Relaxed structures from a DFT study of these cases:
- the reaction Ga(acac)3* + 3 H* (on O) → Ga vacancy holding 3 H + Ga(acac)3(g) at a top Ga atom (originally bonded to 3 O) on bare β-Ga2O3(010)
- the reaction Ga(acac)2* + Hacac(g) → Ga(acac)3* + H* (on O) at a top Ga atom (originally bonded to 3 O) on bare β-Ga2O3(010)
- the reaction Ga* + 3 Hacac(g) → Ga vacancy holding 3 H + Ga(acac)3(g) at a top Ga atom (originally bonded to 3 O) on bare β-Ga2O3(010)
- a top Ga atom (originally bonded to 3 O) carrying 3 acac (the surface has 3 H on its O atoms) on bare β-Ga2O3(010)
- a top Ga atom (originally bonded to 3 O) carrying 2 acac (the surface has 2 H on its O atoms) on bare β-Ga2O3(010)
- the etch reaction 1/2 Ga2O3(s) + 3 Hacac(g) → Ga(acac)3(g) + 1.5 H2O(g) of bulk Ga2O3 (C2/m)

They can include metastable forms and reference structures, such as a clean host or a free molecule. Learned potentials proposed many of the starting structures, and made any amorphous part.

A slab (C15Ga48H24O78), relaxed in r2SCAN+rVV10 with the first 40 atoms held:
165
Lattice="11.595 0 0 -2.9132 11.8541 0 0 0 27.5" pbc="T T F"
O 1.456 0.069 6.014
O 7.253 0.069 6.014
O 1.499 3.641 6.036
O 7.296 3.641 6.036
O 4.134 3.983 6
O 9.931 3.983 6
O -1.263 7.878 6
O 4.535 7.878 6
O 1.372 8.219 6.035
O 7.17 8.219 6.035
O 1.416 11.791 6.014
O 7.213 11.791 6.014
Ga 1.415 1.8 6.404
Ga 7.213 1.8 6.404
Ga -0.049 4.481 6.366
Ga 5.748 4.481 6.366
Ga 2.92 7.38 6.366
Ga 8.718 7.38 6.366
Ga 1.456 10.06 6.404
Ga 7.253 10.06 6.404
Ga 4.34 0.983 7.488
Ga 10.137 0.983 7.488
Ga 3.006 4.064 7.471
Ga 8.803 4.064 7.471
Ga -0.135 7.796 7.471
Ga 5.663 7.796 7.471
Ga -1.469 10.877 7.488
Ga 4.329 10.877 7.488
O 0.099 5.854 7.574
O 5.896 5.854 7.574
O 2.772 6.006 7.574
O 8.57 6.006 7.574
O 0.068 2.008 7.723
O 5.866 2.008 7.723
O 2.818 2.07 7.684
O 8.616 2.07 7.684
O 0.053 9.79 7.684
O 5.85 9.79 7.684
O 2.803 9.852 7.722
O 8.6 9.852 7.722
O 4.193 4.085 9.049
O 9.992 4.083 9.018
O 4.289 0.012 9.113
O 10.096 0.006 9.099
O 1.579 3.886 9.089
O 7.337 3.874 9.129
O -1.331 7.776 9.053
O 4.499 7.795 9.095
O 1.297 7.984 9.12
O -1.423 11.845 9.096
O 4.355 11.804 9.142
Ga 1.348 1.899 9.229
Ga 0.022 4.901 9.164
Ga 5.805 4.934 9.189
Ga 8.643 6.935 9.198
Ga 2.869 6.963 9.188
O 7.103 7.988 9.154
Ga 1.53 9.958 9.187
Ga 7.32 9.958 9.239
Ga 7.126 1.87 9.287
Ga 2.991 4.041 10.52
Ga 8.811 3.998 10.482
Ga -0.169 7.783 10.547
Ga 10.11 1.056 10.604
O 2.779 2.079 10.632
O 8.588 2.087 10.582
Ga 5.673 7.849 10.633
O 0.037 9.779 10.603
Ga -1.495 10.887 10.644
Ga 4.3 1.022 10.653
O 0.131 1.915 10.687
O 0.043 5.91 10.662
O 5.849 5.946 10.708
O 8.59 5.901 10.704
O 2.854 5.962 10.703
O 5.893 9.797 10.7
O 2.697 9.941 10.731
O 8.53 9.966 10.729
Ga 4.323 10.802 10.69
O 5.948 1.794 10.803
O 1.51 3.911 12.032
O 4.24 3.976 12.028
O 10.026 3.958 12.008
O -1.386 7.832 12.078
O 1.372 7.973 12.143
Ga 1.315 9.943 12.05
O 1.558 0.04 12.189
O 9.993 0.067 12.183
O 7.188 3.766 12.187
Ga 5.757 4.938 12.247
O 4.475 7.904 12.213
O 7.176 7.997 12.216
O 1.335 11.844 12.229
Ga 1.219 1.957 12.299
Ga -0.025 4.95 12.257
Ga 2.903 6.913 12.311
Ga 8.663 6.871 12.31
Ga 7.426 10.006 12.289
O 4.327 11.757 12.312
Ga 6.857 1.831 12.533
H 4.97 11.352 12.922
Ga 8.709 3.976 13.302
Ga 2.906 4.145 13.338
Ga -0.145 7.745 13.494
O 0.191 9.65 13.546
Ga 10.09 1.203 13.623
Ga 5.732 7.947 13.63
Ga 4.065 1.115 13.713
O 0.039 2.062 13.712
O 8.527 2.184 13.732
O 2.717 2.371 13.708
O 0.073 5.949 13.727
Ga -1.191 10.834 13.713
O 8.517 5.715 13.757
O 3.002 5.86 13.797
O 5.99 6.015 13.762
O 6.199 9.805 13.813
O 8.725 10.169 13.754
O 5.677 1.813 13.941
H 6.985 5.896 13.951
H 2.936 9.456 13.952
H 2.315 8.022 14.791
O 2.745 0.118 14.874
C 2.678 9.044 14.938
H 2.211 0.908 15.072
O -1.22 7.983 15.09
Ga 7.519 9.905 15.204
O 10.19 0.206 15.344
O 7.598 7.943 15.273
O 4.824 8.144 15.332
H 1.916 9.677 15.384
C 3.961 9.003 15.689
H 10.601 2.932 15.76
H 0.502 6.137 15.922
C -1.257 7.28 16.145
H 9.009 2.327 16.248
H 6.109 5.978 16.205
C 7.854 7.194 16.296
C 10.602 0.912 16.369
O 9.083 10.166 16.392
C 10.073 2.304 16.489
C 0.036 6.76 16.694
C 9.134 6.962 16.791
C 4.149 9.893 16.754
H 0.707 7.603 16.882
O 6.525 9.914 16.904
C 6.697 6.512 16.953
H 3.27 10.404 17.126
C -2.281 11.087 17.219
C -0.079 0.45 17.295
C 5.369 10.238 17.332
H 6.03 7.272 17.367
H 10.252 2.711 17.482
H -0.207 10.912 17.52
H -0.093 6.19 17.612
H 7.02 5.829 17.736
H 9.205 6.344 17.677
H 0.186 1.129 18.093
C -1.114 10.857 18.129
H 8.755 0.194 18.357
H -1.172 9.848 18.539
C 5.367 11.089 18.572
H -1.049 11.591 18.929
H 4.366 11.259 18.962
H 5.981 10.6 19.332

A slab (C15Ga48H24O78), relaxed in r2SCAN+rVV10 with the first 40 atoms held:
165
Lattice="11.595 0 0 -2.9132 11.8541 0 0 0 27.5" pbc="T T F"
O 1.456 0.069 6.014
O 7.253 0.069 6.014
O 1.499 3.641 6.036
O 7.296 3.641 6.036
O 4.134 3.983 6
O 9.931 3.983 6
O -1.263 7.878 6
O 4.535 7.878 6
O 1.372 8.219 6.035
O 7.17 8.219 6.035
O 1.416 11.791 6.014
O 7.213 11.791 6.014
Ga 1.415 1.8 6.404
Ga 7.213 1.8 6.404
Ga -0.049 4.481 6.366
Ga 5.748 4.481 6.366
Ga 2.92 7.38 6.366
Ga 8.718 7.38 6.366
Ga 1.456 10.06 6.404
Ga 7.253 10.06 6.404
Ga 4.34 0.983 7.488
Ga 10.137 0.983 7.488
Ga 3.006 4.064 7.471
Ga 8.803 4.064 7.471
Ga -0.135 7.796 7.471
Ga 5.663 7.796 7.471
Ga -1.469 10.877 7.488
Ga 4.329 10.877 7.488
O 0.099 5.854 7.574
O 5.896 5.854 7.574
O 2.772 6.006 7.574
O 8.57 6.006 7.574
O 0.068 2.008 7.723
O 5.866 2.008 7.723
O 2.818 2.07 7.684
O 8.616 2.07 7.684
O 0.053 9.79 7.684
O 5.85 9.79 7.684
O 2.803 9.852 7.722
O 8.6 9.852 7.722
O 4.202 4.083 9.042
O 9.997 4.053 9.017
O 4.3 0.014 9.115
O 10.081 0.025 9.117
O 1.583 3.876 9.082
O 7.346 3.87 9.129
O -1.317 7.775 9.055
O 4.51 7.795 9.094
O 1.303 7.98 9.109
O -1.423 11.835 9.111
O 4.351 11.814 9.129
Ga 1.349 1.889 9.236
Ga 7.117 1.873 9.245
Ga 0.027 4.889 9.157
Ga 5.807 4.937 9.19
Ga 8.654 6.949 9.194
Ga 2.877 6.965 9.186
O 7.121 8.003 9.159
Ga 1.52 9.958 9.186
Ga 7.329 9.973 9.259
Ga 3.002 4.035 10.515
Ga 8.816 4.015 10.475
Ga -0.142 7.77 10.549
Ga 10.116 1.051 10.64
O 2.786 2.075 10.617
Ga 5.69 7.866 10.633
O 0.049 9.784 10.595
Ga 4.294 1.016 10.664
O 0.138 1.891 10.707
O 5.919 1.855 10.746
O 8.546 2.071 10.657
O 0.046 5.89 10.654
O 8.589 5.902 10.691
O 2.882 5.956 10.694
O 5.871 5.96 10.699
O 5.893 9.803 10.681
O 2.703 9.925 10.723
Ga 4.316 10.776 10.654
Ga -1.464 10.912 10.696
O 8.538 10.018 10.758
O 1.538 3.912 12.009
O 4.275 3.98 12.018
O 10.017 3.964 11.99
O -1.379 7.808 12.057
O 1.386 7.941 12.094
Ga 1.324 9.929 12.051
O 9.964 0.072 12.245
O 7.199 3.796 12.198
Ga -0.007 4.924 12.25
Ga 5.761 4.977 12.246
O 4.503 7.9 12.218
O 7.207 8.003 12.214
O 1.421 11.845 12.232
O 4.413 11.801 12.245
O 1.606 0.047 12.253
Ga 7.017 1.862 12.295
Ga 1.254 1.952 12.329
Ga 2.922 6.909 12.302
Ga 8.677 6.86 12.301
Ga 7.53 9.996 12.363
H 5.339 11.645 12.534
Ga 8.737 3.986 13.312
Ga 2.929 4.138 13.322
Ga -0.145 7.723 13.48
O 0.189 9.586 13.491
O 2.768 2.36 13.635
Ga 5.758 7.967 13.641
Ga 10.126 1.226 13.686
O -0.002 2.2 13.658
O 8.511 2.184 13.744
O 0.079 5.928 13.715
Ga 3.935 0.96 13.803
O 5.695 1.753 13.837
O 8.532 5.718 13.763
O 3.03 5.852 13.785
O 6.012 6.031 13.774
H 3.076 9.598 13.841
O 6.295 9.788 13.847
O 8.813 10.204 13.809
Ga -1.08 10.883 13.868
H 7.007 5.908 13.96
H 6.242 1.595 14.614
H 2.349 8.211 14.679
C 2.756 9.216 14.823
O 0.045 11.827 14.963
O -1.21 7.951 15.088
H 2.001 9.886 15.229
Ga 7.598 9.9 15.245
O 7.634 7.938 15.316
O 4.829 8.198 15.33
O 10.261 0.246 15.377
C 4.006 9.121 15.624
H 10.747 2.963 15.742
H 0.533 6.115 15.914
C -1.224 7.259 16.149
H 6.139 5.988 16.249
H 9.159 2.409 16.309
C 7.895 7.185 16.335
C 10.721 0.954 16.39
O -2.448 10.163 16.434
C 10.232 2.362 16.503
C 0.082 6.755 16.681
C 4.202 10.03 16.673
C 9.176 6.94 16.815
H 0.755 7.604 16.832
O 6.569 9.941 16.922
C 6.729 6.522 16.997
H 3.331 10.579 17.008
C -2.152 11.118 17.2
C 0.05 0.484 17.291
C 5.413 10.32 17.302
H -0.08 11.18 17.305
H 6.068 7.293 17.398
H 10.456 2.784 17.48
H -0.025 6.208 17.616
H 9.258 6.328 17.704
H 7.04 5.842 17.788
C -0.899 10.945 17.995
H 0.369 1.177 18.056
H -0.799 9.905 18.305
H 8.929 0.203 18.387
C 5.4 11.169 18.543
H 4.396 11.459 18.845
H -0.848 11.614 18.852
H 5.872 10.604 19.351
